Relaxed structures: Ba2Sn3O8

In Ba2Sn3O8, a fraction x of the Ba atoms was replaced by Sr. Every composition used one cell of 13 atoms with 2 of these sites, and the atoms and the lattice relaxed.

Ba2Sn3O8 (C2/m), relaxed in r2SCAN (VASP):
{"group": "C2/m", "cell": {"a": 12.626, "b": 6.5, "c": 5.484, "beta": 110.03}, "sites": [["Ba", "4i", 0.2178, 0.5, 0.1678], ["O", "4i", 0.0916, 0, 0.4035], ["O", "4i", 0.1038, 0.5, 0.4783], ["O", "8j", 0.0932, 0.2169, 0.8857], ["Sn", "2a", 0, 0, 0], ["Sn", "4h", 0, 0.2595, 0.5]]}

Ba2Sn3O8 (C2/m), relaxed in PBEsol (VASP):
{"group": "C2/m", "cell": {"a": 12.512, "b": 6.5, "c": 5.482, "beta": 110.06}, "sites": [["Ba", "4i", 0.2179, 0.5, 0.167], ["O", "4i", 0.0929, 0, 0.4041], ["O", "4i", 0.105, 0.5, 0.4772], ["O", "8j", 0.0951, 0.2172, 0.8869], ["Sn", "2a", 0, 0, 0], ["Sn", "4h", 0, 0.2595, 0.5]]}

Ba2Sn3O8 (C2/m), relaxed in N12 (VASP):
{"group": "C2/m", "cell": {"a": 12.525, "b": 6.485, "c": 5.465, "beta": 110.19}, "sites": [["Ba", "4i", 0.2174, 0.5, 0.1676], ["O", "4i", 0.0916, 0, 0.4039], ["O", "4i", 0.1033, 0.5, 0.475], ["O", "8j", 0.0942, 0.2164, 0.8862], ["Sn", "2a", 0, 0, 0], ["Sn", "4h", 0, 0.2595, 0.5]]}

Ba2Sn3O8 (C2/m), relaxed in LAK (VASP):
{"group": "C2/m", "cell": {"a": 12.718, "b": 6.534, "c": 5.502, "beta": 110.11}, "sites": [["Ba", "4i", 0.2172, 0.5, 0.1678], ["O", "4i", 0.0906, 0, 0.4031], ["O", "4i", 0.1028, 0.5, 0.4782], ["O", "8j", 0.0923, 0.2164, 0.8848], ["Sn", "2a", 0, 0, 0], ["Sn", "4h", 0, 0.2597, 0.5]]}

Ba2Sn3O8 (C2/m), relaxed in PBEsol+D3 (SIESTA):
{"group": "C2/m", "cell": {"a": 12.402, "b": 6.54, "c": 5.512, "beta": 109.88}, "sites": [["Ba", "4i", 0.2189, 0.5, 0.1648], ["O", "4i", 0.0948, 0, 0.4044], ["O", "4i", 0.1092, 0.5, 0.4862], ["O", "8j", 0.0972, 0.2166, 0.8873], ["Sn", "2a", 0, 0, 0], ["Sn", "4h", 0, 0.2594, 0.5]]}

BaSrSn3O8 (Cm), relaxed in PBEsol (VASP):
{"group": "Cm", "cell": {"a": 12.165, "b": 6.481, "c": 5.454, "beta": 110.19}, "sites": [["Ba", "2a", 0.2164, 0.5, 0.1613], ["O", "2a", 0.0953, 0, 0.4065], ["O", "2a", 0.1061, 0.5, 0.4802], ["O", "2a", 0.3925, 0, 0.5386], ["O", "2a", 0.4046, 0.5, 0.5947], ["O", "4b", 0.1008, 0.2113, 0.8849], ["O", "4b", 0.4029, 0.2761, 0.1068], ["Sn", "2a", 0.0008, 0, 0.001], ["Sn", "4b", 0.4987, 0.2398, 0.5002], ["Sr", "2a", 0.2798, 0, 0.8341]]}

BaSrSn3O8 (Cm), relaxed in N12 (VASP):
{"group": "Cm", "cell": {"a": 12.161, "b": 6.464, "c": 5.436, "beta": 110.26}, "sites": [["Ba", "2a", 0.2161, 0.5, 0.1614], ["O", "2a", 0.094, 0, 0.4059], ["O", "2a", 0.104, 0.5, 0.4769], ["O", "2a", 0.3942, 0, 0.5415], ["O", "2a", 0.406, 0.5, 0.5951], ["O", "4b", 0.1, 0.2105, 0.884], ["O", "4b", 0.4036, 0.277, 0.1077], ["Sn", "2a", 0.0008, 0, 0.001], ["Sn", "4b", 0.4987, 0.2399, 0.5004], ["Sr", "2a", 0.2804, 0, 0.834]]}

BaSrSn3O8 (Cm), relaxed in LAK (VASP):
{"group": "Cm", "cell": {"a": 12.327, "b": 6.515, "c": 5.473, "beta": 110.24}, "sites": [["Ba", "2a", 0.2158, 0.5, 0.1623], ["O", "2a", 0.0933, 0, 0.4051], ["O", "2a", 0.1037, 0.5, 0.481], ["O", "2a", 0.3943, 0, 0.5383], ["O", "2a", 0.4071, 0.5, 0.5956], ["O", "4b", 0.0983, 0.2104, 0.8828], ["O", "4b", 0.4054, 0.2768, 0.1087], ["Sn", "2a", 0.0009, 0, 0.0008], ["Sn", "4b", 0.4987, 0.2396, 0.5003], ["Sr", "2a", 0.28, 0, 0.8331]]}

BaSrSn3O8 (Cm), relaxed in PBEsol+D3 (SIESTA):
{"group": "Cm", "cell": {"a": 12.06, "b": 6.519, "c": 5.481, "beta": 110.05}, "sites": [["Ba", "2a", 0.2167, 0.5, 0.158], ["O", "2a", 0.0971, 0, 0.4073], ["O", "2a", 0.1104, 0.5, 0.4892], ["O", "2a", 0.3888, 0, 0.5334], ["O", "2a", 0.4024, 0.5, 0.5939], ["O", "4b", 0.1033, 0.2098, 0.8851], ["O", "4b", 0.401, 0.2752, 0.1055], ["Sn", "2a", 0.0007, 0, 0.0011], ["Sn", "4b", 0.4986, 0.24, 0.5003], ["Sr", "2a", 0.278, 0, 0.8355]]}

Sr2Sn3O8 (C2/m), relaxed in PBEsol (VASP):
{"group": "C2/m", "cell": {"a": 11.882, "b": 6.442, "c": 5.416, "beta": 110.43}, "sites": [["O", "4i", 0.0978, 0, 0.4092], ["O", "4i", 0.1079, 0.5, 0.4617], ["O", "8j", 0.1028, 0.2184, 0.8926], ["Sn", "2a", 0, 0, 0], ["Sn", "4h", 0, 0.261, 0.5], ["Sr", "4i", 0.2196, 0.5, 0.1607]]}

Sr2Sn3O8 (C2/m), relaxed in N12 (VASP):
{"group": "C2/m", "cell": {"a": 11.857, "b": 6.422, "c": 5.397, "beta": 110.49}, "sites": [["O", "4i", 0.0965, 0, 0.4088], ["O", "4i", 0.1061, 0.5, 0.4586], ["O", "8j", 0.1022, 0.2177, 0.8917], ["Sn", "2a", 0, 0, 0], ["Sn", "4h", 0, 0.2609, 0.5], ["Sr", "4i", 0.2192, 0.5, 0.1608]]}

Sr2Sn3O8 (C2/m), relaxed in LAK (VASP):
{"group": "C2/m", "cell": {"a": 11.999, "b": 6.473, "c": 5.434, "beta": 110.5}, "sites": [["O", "4i", 0.0957, 0, 0.408], ["O", "4i", 0.1061, 0.5, 0.4622], ["O", "8j", 0.1007, 0.2177, 0.8908], ["Sn", "2a", 0, 0, 0], ["Sn", "4h", 0, 0.2613, 0.5], ["Sr", "4i", 0.2195, 0.5, 0.1618]]}
